Relaxed structures from a DFT study of Ru at the Σ13 (510)[001] symmetric tilt grain boundary in bcc Mo

They can include metastable forms and reference structures, such as a clean host or a free molecule. Learned potentials proposed many of the starting structures, and made any amorphous part.

A periodic cell (125 Mo and 1 Ru atoms), relaxed in r2SCAN with the first 18 atoms held:
126
Lattice="4.7262 8.0329 0 -4.7262 8.0329 0 0 0 26.3832" pbc="T T T"
Mo -3.151 6.823 0
Mo 0 6.823 0
Mo 3.151 6.823 0
Mo -3.151 9.971 0
Mo 0 9.97 0
Mo 3.151 9.97 0
Mo 0 3.778 1.269
Mo -1.575 11.81 1.269
Mo 1.575 11.81 1.269
Mo 0 0.577 1.606
Mo -1.575 8.61 1.606
Mo 1.575 8.61 1.606
Mo 0 0.577 24.777
Mo -1.575 8.61 24.777
Mo 1.575 8.61 24.777
Mo 0 3.778 25.114
Mo -1.575 11.81 25.114
Mo 1.575 11.81 25.114
Mo -1.576 5.63 2.196
Mo 1.575 5.63 2.195
Mo 0 13.663 2.195
Mo -3.151 10.494 2.981
Mo -0.001 10.494 2.979
Mo 3.15 10.494 2.979
Mo -3.151 7.41 3.46
Mo 0 7.41 3.458
Mo 3.151 7.411 3.458
Mo -0.001 4.349 4.174
Mo -1.576 12.382 4.174
Mo 1.575 12.382 4.173
Mo 0 1.228 4.743
Mo -1.576 9.261 4.744
Mo 1.575 9.261 4.743
Mo -1.577 6.185 5.331
Mo 1.575 6.185 5.334
Mo 0 14.218 5.33
Mo -1.577 3.089 5.995
Mo 1.573 3.088 6.003
Mo -0.002 11.122 5.995
Mo -3.153 8.034 6.602
Mo -0.003 8.037 6.601
Mo 3.15 8.037 6.601
Mo -0.001 4.952 7.209
Mo -1.579 12.985 7.209
Mo 1.573 12.98 7.204
Mo -0.002 1.857 7.87
Mo -1.579 9.89 7.87
Mo 1.572 9.889 7.867
Mo -1.583 6.816 8.444
Mo 0.003 14.85 8.444
Mo 1.573 6.812 8.457
Mo -1.573 3.689 9.034
Mo 1.572 3.687 9.034
Mo -0.009 11.722 9.034
Mo -3.154 8.666 9.747
Mo -0.002 8.659 9.744
Mo 3.147 8.659 9.744
Mo -3.155 5.573 10.221
Mo -0.006 5.585 10.219
Mo 3.149 5.585 10.219
Mo 0.002 2.403 11.035
Mo -1.586 10.433 11.033
Mo 1.57 10.447 11.007
Mo -1.575 7.451 11.586
Mo 1.576 7.451 11.578
Mo 0.001 15.485 11.585
Mo -1.562 4.264 11.929
Ru 1.571 4.291 11.851
Mo -0.033 12.299 11.928
Mo -3.15 9.236 13.148
Mo -3.149 6.09 13.191
Mo -0.003 6.099 13.191
Mo 3.157 6.101 13.191
Mo 0.005 9.239 13.164
Mo 3.148 9.24 13.164
Mo 1.583 4.218 14.369
Mo -1.584 4.252 14.465
Mo 0.03 12.284 14.462
Mo 1.58 7.439 14.789
Mo -1.576 7.46 14.796
Mo 0.011 15.494 14.795
Mo 0.011 2.414 15.379
Mo -1.573 10.448 15.378
Mo 1.583 10.423 15.384
Mo 0.018 5.552 16.148
Mo 3.144 5.551 16.146
Mo -3.145 5.572 16.171
Mo 0.005 8.646 16.64
Mo 3.155 8.645 16.641
Mo -3.146 8.651 16.643
Mo 1.58 3.678 17.342
Mo -1.571 3.679 17.36
Mo 0.004 11.712 17.358
Mo -1.57 6.803 17.928
Mo 1.58 6.8 17.923
Mo 0.002 14.836 17.927
Mo 0.004 1.846 18.518
Mo -1.571 9.879 18.518
Mo 1.579 9.879 18.519
Mo 0.004 4.943 19.173
Mo -1.572 12.977 19.173
Mo 1.579 12.977 19.177
Mo -3.147 8.028 19.782
Mo 0.004 8.028 19.781
Mo 3.155 8.028 19.781
Mo -1.571 3.081 20.39
Mo 1.579 3.08 20.387
Mo 0.004 11.113 20.39
Mo -1.571 6.177 21.048
Mo 1.58 6.176 21.048
Mo 0.004 14.21 21.048
Mo 0.003 1.219 21.639
Mo -1.573 9.252 21.64
Mo 1.578 9.252 21.639
Mo 0.003 4.344 22.208
Mo -1.573 12.377 22.208
Mo 1.578 12.377 22.209
Mo -3.149 7.409 22.927
Mo 0.002 7.408 22.925
Mo 3.153 7.408 22.925
Mo -3.149 10.492 23.404
Mo 0.002 10.491 23.405
Mo 3.153 10.491 23.405
Mo -1.574 5.63 24.187
Mo 1.577 5.629 24.187
Mo 0.001 13.662 24.187

A periodic cell (125 Mo and 1 Ru atoms), relaxed in r2SCAN with the first 18 atoms held:
126
Lattice="4.7262 8.0329 0 -4.7262 8.0329 0 0 0 26.3832" pbc="T T T"
Mo -3.151 6.823 0
Mo 0 6.823 0
Mo 3.151 6.823 0
Mo -3.151 9.971 0
Mo 0 9.97 0
Mo 3.151 9.97 0
Mo 0 3.778 1.269
Mo -1.575 11.81 1.269
Mo 1.575 11.81 1.269
Mo 0 0.577 1.606
Mo -1.575 8.61 1.606
Mo 1.575 8.61 1.606
Mo 0 0.577 24.777
Mo -1.575 8.61 24.777
Mo 1.575 8.61 24.777
Mo 0 3.778 25.114
Mo -1.575 11.81 25.114
Mo 1.575 11.81 25.114
Mo -1.575 5.63 2.197
Mo 1.575 5.63 2.197
Mo 0 13.663 2.196
Mo -3.152 10.492 2.979
Mo 0 10.492 2.979
Mo 3.151 10.492 2.979
Mo -3.15 7.408 3.459
Mo 0 7.408 3.458
Mo 3.151 7.408 3.459
Mo -0.001 4.346 4.179
Mo -1.576 12.378 4.174
Mo 1.575 12.378 4.174
Mo -0.001 1.223 4.743
Mo -1.576 9.256 4.744
Mo 1.575 9.256 4.744
Mo -1.576 6.18 5.335
Mo 1.574 6.18 5.335
Mo -0.001 14.214 5.334
Mo -1.577 3.084 5.996
Mo 1.572 3.084 5.996
Mo -0.002 11.118 5.994
Mo -3.152 8.03 6.6
Mo -0.002 8.031 6.602
Mo 3.148 8.03 6.599
Mo -0.002 4.949 7.221
Mo -1.578 12.978 7.207
Mo 1.574 12.978 7.207
Mo -0.003 1.847 7.867
Mo -1.578 9.88 7.865
Mo 1.571 9.881 7.865
Mo -1.577 6.805 8.459
Mo 1.571 6.805 8.459
Mo -0.003 14.835 8.455
Mo -1.579 3.686 9.03
Mo 1.572 3.686 9.03
Mo -0.004 11.716 9.027
Mo -0.003 8.648 9.747
Mo -3.156 8.655 9.734
Mo 3.15 8.656 9.734
Mo -3.152 5.571 10.223
Mo 3.142 5.571 10.223
Mo -0.004 5.579 10.26
Mo -0.006 2.403 11
Mo -1.579 10.428 11.001
Mo 1.566 10.428 11.002
Mo -1.586 7.461 11.591
Mo 1.585 7.461 11.59
Mo 0 15.487 11.589
Mo -1.588 4.241 11.924
Mo 1.569 4.24 11.924
Mo -0.01 12.285 11.928
Mo -3.139 6.094 13.192
Ru 0.002 6.107 13.192
Mo 3.142 6.094 13.192
Mo -3.151 9.235 13.191
Mo 0.001 9.204 13.191
Mo 3.154 9.234 13.191
Mo -1.564 4.241 14.461
Mo 1.59 4.241 14.46
Mo 0.013 12.285 14.456
Mo -1.579 7.461 14.794
Mo 1.591 7.461 14.793
Mo 0.006 15.487 14.795
Mo 0.008 2.402 15.384
Mo -1.564 10.428 15.382
Mo 1.581 10.428 15.382
Mo 0.007 5.579 16.124
Mo -3.14 5.57 16.16
Mo 3.154 5.57 16.16
Mo 0.006 8.648 16.636
Mo -3.148 8.654 16.649
Mo 3.159 8.655 16.649
Mo -1.57 3.686 17.354
Mo 1.582 3.686 17.354
Mo 0.006 11.716 17.357
Mo -1.57 6.806 17.925
Mo 1.579 6.806 17.926
Mo 0.005 14.836 17.929
Mo 0.005 1.847 18.517
Mo -1.571 9.881 18.518
Mo 1.579 9.881 18.518
Mo 0.004 4.949 19.162
Mo -1.571 12.979 19.176
Mo 1.58 12.978 19.176
Mo -3.145 8.031 19.784
Mo 0.005 8.032 19.781
Mo 3.155 8.03 19.784
Mo -1.57 3.083 20.388
Mo 1.579 3.084 20.388
Mo 0.005 11.118 20.39
Mo -1.571 6.18 21.049
Mo 1.58 6.18 21.049
Mo 0.005 14.213 21.049
Mo 0.003 1.221 21.64
Mo -1.572 9.255 21.639
Mo 1.579 9.255 21.639
Mo 0.003 4.346 22.204
Mo -1.572 12.379 22.209
Mo 1.579 12.379 22.209
Mo -3.148 7.409 22.925
Mo 0.002 7.409 22.926
Mo 3.153 7.409 22.925
Mo -3.149 10.493 23.404
Mo 0.002 10.492 23.405
Mo 3.153 10.493 23.404
Mo -1.574 5.63 24.187
Mo 1.577 5.63 24.187
Mo 0.002 13.663 24.187

A periodic cell (125 Mo and 1 Ru atoms), relaxed in r2SCAN with the first 18 atoms held:
126
Lattice="4.7262 8.0329 0 -4.7262 8.0329 0 0 0 26.3832" pbc="T T T"
Mo -3.151 6.823 0
Mo 0 6.823 0
Mo 3.151 6.823 0
Mo -3.151 9.971 0
Mo 0 9.97 0
Mo 3.151 9.97 0
Mo 0 3.778 1.269
Mo -1.575 11.81 1.269
Mo 1.575 11.81 1.269
Mo 0 0.577 1.606
Mo -1.575 8.61 1.606
Mo 1.575 8.61 1.606
Mo 0 0.577 24.777
Mo -1.575 8.61 24.777
Mo 1.575 8.61 24.777
Mo 0 3.778 25.114
Mo -1.575 11.81 25.114
Mo 1.575 11.81 25.114
Mo -1.576 5.63 2.195
Mo 1.575 5.63 2.195
Mo -0.001 13.661 2.198
Mo -3.152 10.492 2.979
Mo -0.002 10.49 2.978
Mo 3.149 10.492 2.979
Mo -3.152 7.407 3.454
Mo -0.001 7.406 3.458
Mo 3.15 7.407 3.454
Mo -0.002 4.343 4.174
Mo -1.578 12.377 4.173
Mo 1.573 12.377 4.173
Mo -0.003 1.222 4.748
Mo -1.578 9.253 4.741
Mo 1.574 9.254 4.741
Mo -1.578 6.176 5.333
Mo 1.572 6.176 5.333
Mo -0.003 14.21 5.335
Mo -1.579 3.081 5.999
Mo 1.571 3.081 5.999
Mo -0.004 11.111 5.996
Mo -3.155 8.027 6.591
Mo -0.004 8.027 6.598
Mo 3.147 8.026 6.59
Mo -0.004 4.939 7.209
Mo -1.577 12.978 7.202
Mo 1.569 12.978 7.202
Mo -0.005 1.844 7.875
Mo -1.582 9.877 7.864
Mo 1.571 9.878 7.864
Mo -1.579 6.798 8.45
Mo 1.569 6.798 8.45
Mo -0.005 14.835 8.457
Mo -1.584 3.678 9.032
Mo 1.573 3.679 9.031
Mo -0.006 11.711 9.028
Mo -3.141 8.633 9.707
Mo 3.129 8.633 9.707
Mo -0.006 8.653 9.736
Mo -3.157 5.563 10.226
Mo -0.007 5.575 10.212
Mo 3.141 5.563 10.226
Ru -0.01 2.313 11.006
Mo -1.598 10.423 10.994
Mo 1.579 10.422 10.994
Mo -1.584 7.456 11.577
Mo 1.58 7.456 11.576
Mo -0.002 15.547 11.579
Mo -1.551 4.202 11.909
Mo 1.524 4.201 11.91
Mo -0.013 12.29 11.922
Mo -3.151 6.118 13.182
Mo 0.002 6.1 13.178
Mo 3.154 6.12 13.181
Mo 0.001 9.247 13.197
Mo -3.16 9.292 13.276
Mo 3.162 9.295 13.278
Mo -1.579 4.283 14.431
Mo 1.606 4.282 14.429
Mo 0.014 12.311 14.451
Mo -1.566 7.465 14.794
Mo 1.58 7.465 14.794
Mo 0.007 15.506 14.799
Mo 0.01 2.431 15.382
Mo -1.566 10.451 15.38
Mo 1.586 10.45 15.382
Mo -3.144 5.586 16.163
Mo 0.008 5.579 16.157
Mo 3.16 5.586 16.162
Mo -3.144 8.667 16.644
Mo 0.006 8.664 16.642
Mo 3.157 8.667 16.645
Mo -1.569 3.695 17.353
Mo 1.582 3.695 17.353
Mo 0.006 11.728 17.357
Mo -1.57 6.817 17.929
Mo 1.58 6.817 17.928
Mo 0.005 14.852 17.93
Mo 0.005 1.86 18.522
Mo -1.57 9.891 18.519
Mo 1.58 9.891 18.52
Mo 0.005 4.955 19.177
Mo -1.571 12.987 19.177
Mo 1.581 12.987 19.177
Mo -3.146 8.039 19.786
Mo 0.005 8.039 19.783
Mo 3.156 8.039 19.786
Mo -1.57 3.091 20.39
Mo 1.581 3.091 20.39
Mo 0.006 11.123 20.392
Mo -1.571 6.186 21.05
Mo 1.58 6.186 21.05
Mo 0.005 14.22 21.051
Mo 0.004 1.227 21.641
Mo -1.572 9.26 21.64
Mo 1.579 9.26 21.64
Mo 0.004 4.35 22.21
Mo -1.572 12.384 22.209
Mo 1.579 12.384 22.21
Mo -3.148 7.413 22.928
Mo 0.003 7.412 22.926
Mo 3.154 7.413 22.927
Mo -3.148 10.496 23.406
Mo 0.003 10.495 23.406
Mo 3.153 10.496 23.406
Mo -1.574 5.631 24.188
Mo 1.577 5.631 24.188
Mo 0.002 13.664 24.189

A periodic cell (125 Mo and 1 Ru atoms), relaxed in r2SCAN with the first 18 atoms held:
126
Lattice="4.7262 8.0329 0 -4.7262 8.0329 0 0 0 26.3832" pbc="T T T"
Mo -3.151 6.823 0
Mo 0 6.823 0
Mo 3.151 6.823 0
Mo -3.151 9.971 0
Mo 0 9.97 0
Mo 3.151 9.97 0
Mo 0 3.778 1.269
Mo -1.575 11.81 1.269
Mo 1.575 11.81 1.269
Mo 0 0.577 1.606
Mo -1.575 8.61 1.606
Mo 1.575 8.61 1.606
Mo 0 0.577 24.777
Mo -1.575 8.61 24.777
Mo 1.575 8.61 24.777
Mo 0 3.778 25.114
Mo -1.575 11.81 25.114
Mo 1.575 11.81 25.114
Mo -1.575 5.63 2.195
Mo 1.574 5.63 2.195
Mo -0.001 13.664 2.194
Mo -3.154 10.495 2.979
Mo -0.001 10.495 2.978
Mo 3.152 10.495 2.979
Mo -3.15 7.41 3.456
Mo 0 7.411 3.457
Mo 3.15 7.41 3.456
Mo -0.002 4.351 4.189
Mo -1.578 12.38 4.174
Mo 1.575 12.379 4.173
Mo -0.001 1.226 4.744
Mo -1.577 9.258 4.74
Mo 1.575 9.258 4.74
Mo -1.576 6.182 5.333
Mo 1.573 6.182 5.333
Mo -0.001 14.214 5.332
Mo -1.577 3.089 6.001
Mo 1.572 3.09 6.001
Mo -0.003 11.12 5.994
Mo -3.155 8.037 6.593
Mo -0.002 8.032 6.602
Mo 3.151 8.036 6.593
Mo -0.003 4.96 7.247
Mo -1.581 12.983 7.207
Mo 1.576 12.983 7.207
Mo -0.004 1.857 7.87
Mo -1.577 9.882 7.859
Mo 1.568 9.882 7.859
Mo -1.595 6.821 8.438
Mo 1.586 6.82 8.438
Mo -0.004 14.838 8.451
Mo -1.581 3.685 9.034
Mo 1.572 3.684 9.034
Mo -0.004 11.711 9.024
Mo -3.153 8.65 9.729
Mo -0.004 8.631 9.732
Mo 3.145 8.65 9.729
Mo -3.14 5.58 10.211
Ru -0.006 5.627 10.221
Mo 3.129 5.579 10.21
Mo -0.007 2.386 10.996
Mo -1.578 10.426 11
Mo 1.564 10.425 10.999
Mo -1.588 7.476 11.595
Mo 1.586 7.475 11.595
Mo 0 15.488 11.582
Mo -1.588 4.23 11.904
Mo 1.568 4.229 11.903
Mo -0.01 12.283 11.911
Mo 0.002 6.078 13.139
Mo -3.144 6.088 13.179
Mo 3.148 6.088 13.179
Mo -3.156 9.248 13.213
Mo 0.001 9.229 13.195
Mo 3.158 9.248 13.212
Mo -1.559 4.243 14.433
Mo 1.583 4.242 14.432
Mo 0.013 12.278 14.444
Mo -1.565 7.442 14.787
Mo 1.578 7.442 14.787
Mo 0.006 15.477 14.793
Mo 0.009 2.394 15.377
Mo -1.567 10.429 15.383
Mo 1.585 10.429 15.383
Mo 0.007 5.567 16.144
Mo -3.142 5.563 16.154
Mo 3.156 5.563 16.153
Mo -3.144 8.647 16.64
Mo 0.006 8.649 16.636
Mo 3.156 8.647 16.64
Mo -1.57 3.68 17.351
Mo 1.581 3.68 17.351
Mo 0.006 11.713 17.354
Mo -1.57 6.803 17.923
Mo 1.579 6.803 17.923
Mo 0.005 14.835 17.924
Mo 0.004 1.845 18.515
Mo -1.571 9.879 18.516
Mo 1.58 9.879 18.517
Mo 0.004 4.942 19.169
Mo -1.571 12.976 19.172
Mo 1.58 12.976 19.172
Mo -3.146 8.028 19.781
Mo 0.005 8.027 19.78
Mo 3.155 8.028 19.78
Mo -1.571 3.081 20.387
Mo 1.58 3.081 20.387
Mo 0.005 11.113 20.388
Mo -1.571 6.177 21.047
Mo 1.579 6.177 21.047
Mo 0.004 14.21 21.047
Mo 0.003 1.22 21.638
Mo -1.572 9.252 21.638
Mo 1.579 9.253 21.638
Mo 0.003 4.344 22.207
Mo -1.573 12.377 22.207
Mo 1.579 12.377 22.207
Mo -3.148 7.408 22.925
Mo 0.002 7.408 22.925
Mo 3.153 7.408 22.924
Mo -3.149 10.491 23.404
Mo 0.002 10.491 23.404
Mo 3.153 10.491 23.404
Mo -1.574 5.629 24.185
Mo 1.577 5.629 24.185
Mo 0.001 13.662 24.185

A periodic cell (126 Mo and 1 Ru atoms), relaxed in r2SCAN with the first 18 atoms held:
127
Lattice="4.7262 8.0329 0 -4.7262 8.0329 0 0 0 26.3832" pbc="T T T"
Mo -3.151 6.823 0
Mo 0 6.823 0
Mo 3.151 6.823 0
Mo -3.151 9.971 0
Mo 0 9.97 0
Mo 3.151 9.97 0
Mo 0 3.778 1.269
Mo -1.575 11.81 1.269
Mo 1.575 11.81 1.269
Mo 0 0.577 1.606
Mo -1.575 8.61 1.606
Mo 1.575 8.61 1.606
Mo 0 0.577 24.777
Mo -1.575 8.61 24.777
Mo 1.575 8.61 24.777
Mo 0 3.778 25.114
Mo -1.575 11.81 25.114
Mo 1.575 11.81 25.114
Mo -1.576 5.632 2.173
Mo 1.574 5.632 2.173
Mo -0.001 13.663 2.175
Mo -3.151 10.491 2.961
Mo 0 10.492 2.965
Mo 3.151 10.492 2.961
Mo -3.15 7.407 3.432
Mo 0.001 7.409 3.433
Mo 3.15 7.407 3.433
Mo 0 4.35 4.147
Mo -1.576 12.38 4.145
Mo 1.576 12.38 4.145
Mo 0 1.22 4.707
Mo -1.575 9.257 4.716
Mo 1.575 9.257 4.716
Mo -1.576 6.183 5.298
Mo 1.576 6.183 5.298
Mo 0 14.214 5.302
Mo 1.577 3.087 5.95
Mo -1.578 3.087 5.95
Mo 0 11.123 5.962
Mo -3.148 8.035 6.559
Mo 0 8.036 6.562
Mo 3.147 8.035 6.559
Mo -0.001 4.958 7.165
Mo -1.574 12.986 7.16
Mo 1.573 12.985 7.16
Mo -0.001 1.844 7.778
Mo -1.574 9.884 7.819
Mo 1.571 9.884 7.818
Mo -1.575 6.816 8.406
Mo 1.573 6.816 8.406
Mo -0.001 14.839 8.404
Mo 1.579 3.696 8.949
Mo -1.582 3.696 8.95
Mo -0.001 11.72 8.986
Mo -0.001 8.648 9.705
Mo -3.139 8.655 9.682
Mo 3.138 8.654 9.684
Mo -3.171 5.596 10.164
Mo -0.002 5.583 10.185
Mo 3.167 5.596 10.163
Mo -0.002 2.385 10.754
Mo -1.57 10.427 10.94
Mo 1.564 10.427 10.94
Mo -1.566 7.441 11.569
Mo 1.567 7.441 11.568
Mo 0 15.488 11.558
Mo -1.688 4.333 11.81
Mo 1.68 4.333 11.808
Mo -0.006 12.275 11.909
Ru -0.004 3.079 13.189
Mo -3.168 6.08 13.191
Mo 0 6.062 13.191
Mo 3.17 6.077 13.191
Mo -3.098 9.163 13.203
Mo 3.093 9.161 13.203
Mo -0.002 9.253 13.188
Mo 0.005 12.274 14.472
Mo -1.68 4.334 14.574
Mo 1.685 4.329 14.569
Mo -1.564 7.439 14.816
Mo 1.569 7.437 14.816
Mo 0.002 15.486 14.825
Mo -1.564 10.426 15.439
Mo 1.57 10.425 15.441
Mo 0.002 2.384 15.628
Mo -3.167 5.593 16.218
Mo 0.002 5.581 16.197
Mo 3.171 5.592 16.218
Mo 0.002 8.645 16.678
Mo -3.136 8.652 16.699
Mo 3.14 8.651 16.698
Mo -1.579 3.694 17.433
Mo 1.582 3.694 17.431
Mo 0.002 11.718 17.396
Mo -1.572 6.816 17.977
Mo 1.576 6.815 17.977
Mo 0.002 14.838 17.978
Mo 0.002 1.843 18.603
Mo -1.571 9.883 18.563
Mo 1.574 9.883 18.563
Mo 0.002 4.957 19.217
Mo -1.572 12.984 19.222
Mo 1.575 12.983 19.222
Mo -3.146 8.034 19.824
Mo 0.002 8.035 19.821
Mo 3.15 8.034 19.824
Mo -1.575 3.085 20.433
Mo 1.58 3.086 20.433
Mo 0.002 11.121 20.422
Mo -1.574 6.181 21.085
Mo 1.578 6.182 21.085
Mo 0.002 14.212 21.081
Mo 0.002 1.217 21.675
Mo -1.573 9.255 21.665
Mo 1.576 9.255 21.666
Mo 0.001 4.348 22.235
Mo -1.574 12.379 22.237
Mo 1.577 12.379 22.237
Mo 0.002 7.409 22.95
Mo -3.148 7.408 22.951
Mo 3.151 7.408 22.95
Mo -3.149 10.491 23.422
Mo 0.001 10.491 23.418
Mo 3.152 10.491 23.422
Mo -1.574 5.631 24.209
Mo 1.575 5.632 24.211
Mo 0.001 13.664 24.207

A periodic cell (125 Mo and 1 Ru atoms), relaxed in r2SCAN with the first 18 atoms held:
126
Lattice="4.7262 8.0329 0 -4.7262 8.0329 0 0 0 26.3832" pbc="T T T"
Mo -3.151 6.823 0
Mo 0 6.823 0
Mo 3.151 6.823 0
Mo -3.151 9.971 0
Mo 0 9.97 0
Mo 3.151 9.97 0
Mo 0 3.778 1.269
Mo -1.575 11.81 1.269
Mo 1.575 11.81 1.269
Mo 0 0.577 1.606
Mo -1.575 8.61 1.606
Mo 1.575 8.61 1.606
Mo 0 0.577 24.777
Mo -1.575 8.61 24.777
Mo 1.575 8.61 24.777
Mo 0 3.778 25.114
Mo -1.575 11.81 25.114
Mo 1.575 11.81 25.114
Mo -1.576 5.63 2.194
Mo 1.575 5.629 2.198
Mo -0.001 13.664 2.194
Mo -3.152 10.493 2.978
Mo -0.002 10.494 2.978
Mo 3.15 10.493 2.978
Mo -3.152 7.409 3.457
Mo -0.001 7.408 3.456
Mo 3.149 7.408 3.456
Mo -0.002 4.346 4.175
Mo -1.579 12.379 4.175
Mo 1.573 12.38 4.173
Mo -0.002 1.223 4.741
Mo -1.577 9.255 4.741
Mo 1.573 9.257 4.742
Mo -1.578 6.179 5.333
Mo 1.573 6.181 5.341
Mo -0.003 14.212 5.333
Mo -1.58 3.081 5.992
Mo 1.571 3.082 5.995
Mo -0.004 11.114 5.992
Mo -3.155 8.03 6.599
Mo -0.003 8.028 6.595
Mo 3.147 8.028 6.595
Mo -0.005 4.949 7.211
Mo -1.579 12.982 7.211
Mo 1.571 12.979 7.207
Mo -0.004 1.852 7.858
Mo -1.584 9.886 7.857
Mo 1.57 9.877 7.864
Mo -1.58 6.808 8.455
Mo 1.57 6.806 8.471
Mo -0.006 14.841 8.455
Mo -1.586 3.674 9.021
Mo 1.569 3.685 9.026
Mo -0.002 11.707 9.021
Mo -3.156 8.65 9.737
Mo -0.015 8.656 9.714
Mo 3.154 8.656 9.714
Mo -3.159 5.563 10.218
Mo -0.016 5.572 10.226
Mo 3.15 5.572 10.226
Mo -0.015 2.4 10.991
Mo -1.58 10.434 10.992
Mo 1.566 10.374 11.018
Mo -1.56 7.465 11.579
Ru 1.574 7.5 11.589
Mo -0.02 15.498 11.578
Mo -1.599 4.242 11.919
Mo 1.561 4.27 11.913
Mo -0.004 12.275 11.92
Mo -3.15 6.111 13.185
Mo -0.012 6.129 13.19
Mo 3.166 6.127 13.19
Mo -3.152 9.266 13.199
Mo 0.002 9.309 13.234
Mo 3.146 9.307 13.232
Mo -1.555 4.266 14.447
Mo 1.591 4.284 14.442
Mo 0.01 12.298 14.448
Mo -1.569 7.464 14.794
Mo 1.582 7.479 14.774
Mo 0.007 15.497 14.794
Mo 0.015 2.42 15.389
Mo -1.568 10.453 15.389
Mo 1.587 10.454 15.395
Mo -3.142 5.583 16.162
Mo 0.009 5.585 16.158
Mo 3.158 5.585 16.158
Mo -3.144 8.665 16.647
Mo 0.007 8.666 16.642
Mo 3.157 8.666 16.641
Mo -1.568 3.694 17.358
Mo 1.582 3.695 17.356
Mo 0.006 11.727 17.359
Mo -1.57 6.817 17.929
Mo 1.581 6.821 17.922
Mo 0.006 14.85 17.929
Mo 0.006 1.859 18.522
Mo -1.57 9.892 18.522
Mo 1.581 9.893 18.524
Mo 0.005 4.955 19.176
Mo -1.57 12.989 19.176
Mo 1.581 12.989 19.177
Mo -3.146 8.039 19.785
Mo 0.005 8.04 19.785
Mo 3.156 8.04 19.786
Mo -1.57 3.091 20.392
Mo 1.581 3.091 20.391
Mo 0.005 11.124 20.392
Mo 1.58 6.188 21.048
Mo -1.57 6.187 21.051
Mo 0.005 14.22 21.051
Mo 0.004 1.227 21.641
Mo -1.571 9.26 21.641
Mo 1.579 9.261 21.642
Mo 0.004 4.352 22.21
Mo -1.572 12.384 22.209
Mo 1.579 12.384 22.21
Mo -3.148 7.413 22.927
Mo 0.003 7.413 22.927
Mo 3.153 7.413 22.927
Mo -3.148 10.496 23.406
Mo 0.002 10.496 23.406
Mo 3.154 10.496 23.406
Mo -1.574 5.631 24.188
Mo 1.577 5.631 24.188
Mo 0.001 13.664 24.188

A periodic cell (125 Mo and 1 Ru atoms), relaxed in r2SCAN with the first 18 atoms held:
126
Lattice="4.7262 8.0329 0 -4.7262 8.0329 0 0 0 26.3832" pbc="T T T"
Mo -3.151 6.823 0
Mo 0 6.823 0
Mo 3.151 6.823 0
Mo -3.151 9.971 0
Mo 0 9.97 0
Mo 3.151 9.97 0
Mo 0 3.778 1.269
Mo -1.575 11.81 1.269
Mo 1.575 11.81 1.269
Mo 0 0.577 1.606
Mo -1.575 8.61 1.606
Mo 1.575 8.61 1.606
Mo 0 0.577 24.777
Mo -1.575 8.61 24.777
Mo 1.575 8.61 24.777
Mo 0 3.778 25.114
Mo -1.575 11.81 25.114
Mo 1.575 11.81 25.114
Mo -1.576 5.63 2.193
Mo 1.575 5.63 2.192
Mo 0 13.662 2.193
Mo -3.151 10.491 2.977
Mo 0 10.491 2.977
Mo 3.15 10.491 2.977
Mo -3.151 7.408 3.454
Mo 0 7.408 3.456
Mo 3.15 7.408 3.456
Mo -0.001 4.346 4.17
Mo -1.576 12.378 4.17
Mo 1.574 12.378 4.171
Mo -0.001 1.223 4.741
Mo -1.576 9.255 4.741
Mo 1.575 9.256 4.742
Mo -1.577 6.179 5.331
Mo 1.574 6.18 5.33
Mo -0.002 14.212 5.331
Mo -1.578 3.083 5.991
Mo 1.573 3.085 5.99
Mo -0.003 11.116 5.99
Mo -3.153 8.03 6.595
Mo -0.002 8.03 6.596
Mo 3.148 8.03 6.596
Mo -0.002 4.946 7.202
Mo -1.578 12.979 7.202
Mo 1.572 12.978 7.204
Mo -0.006 1.853 7.86
Mo -1.577 9.886 7.861
Mo 1.571 9.882 7.865
Mo -1.579 6.809 8.452
Mo 1.571 6.806 8.453
Mo -0.004 14.841 8.453
Mo -1.584 3.689 9.02
Mo 1.571 3.683 9.026
Mo 0 11.722 9.02
Mo -3.155 8.648 9.718
Mo -0.003 8.656 9.738
Mo 3.146 8.656 9.738
Mo -3.157 5.576 10.22
Mo -0.004 5.561 10.217
Mo 3.142 5.561 10.216
Mo -0.001 2.393 10.996
Mo -1.592 10.425 10.998
Mo 1.568 10.438 10.995
Mo -1.574 7.465 11.58
Mo 1.576 7.457 11.589
Mo -0.002 15.499 11.582
Mo -1.584 4.258 11.926
Mo 1.564 4.251 11.937
Mo -0.014 12.29 11.925
Mo -3.149 6.147 13.193
Mo 0.002 6.108 13.193
Mo 3.154 6.107 13.192
Mo -0.048 9.256 13.19
Mo 3.202 9.256 13.192
Ru -3.142 9.48 13.17
Mo 1.589 4.245 14.448
Mo -1.558 4.255 14.46
Mo 0.01 12.287 14.459
Mo -1.568 7.464 14.804
Mo 1.582 7.455 14.796
Mo 0.004 15.497 14.805
Mo 0.018 2.389 15.387
Mo -1.574 10.42 15.386
Mo 1.585 10.436 15.388
Mo -3.143 5.573 16.164
Mo 0.01 5.559 16.167
Mo 3.155 5.559 16.167
Mo 0.007 8.653 16.646
Mo 3.156 8.653 16.646
Mo -3.145 8.644 16.667
Mo -1.574 3.687 17.364
Mo 1.581 3.68 17.358
Mo 0.01 11.72 17.364
Mo -1.57 6.808 17.933
Mo 1.58 6.806 17.932
Mo 0.005 14.841 17.933
Mo 0.002 1.853 18.524
Mo -1.569 9.885 18.523
Mo 1.58 9.881 18.519
Mo 0.005 4.945 19.181
Mo -1.571 12.977 19.18
Mo 1.579 12.977 19.179
Mo -3.146 8.029 19.789
Mo 0.005 8.029 19.788
Mo 3.155 8.029 19.788
Mo -1.571 3.082 20.394
Mo 1.58 3.083 20.395
Mo 0.005 11.115 20.394
Mo -1.571 6.178 21.053
Mo 1.58 6.178 21.054
Mo 0.004 14.211 21.054
Mo 0.003 1.221 21.642
Mo -1.572 9.253 21.642
Mo 1.579 9.253 21.641
Mo 0.004 4.345 22.212
Mo -1.572 12.378 22.212
Mo 1.579 12.378 22.212
Mo -3.148 7.409 22.929
Mo 0.002 7.409 22.928
Mo 3.153 7.409 22.928
Mo -3.148 10.492 23.407
Mo 0.003 10.491 23.406
Mo 3.154 10.491 23.407
Mo -1.574 5.63 24.191
Mo 1.577 5.63 24.192
Mo 0.002 13.663 24.191
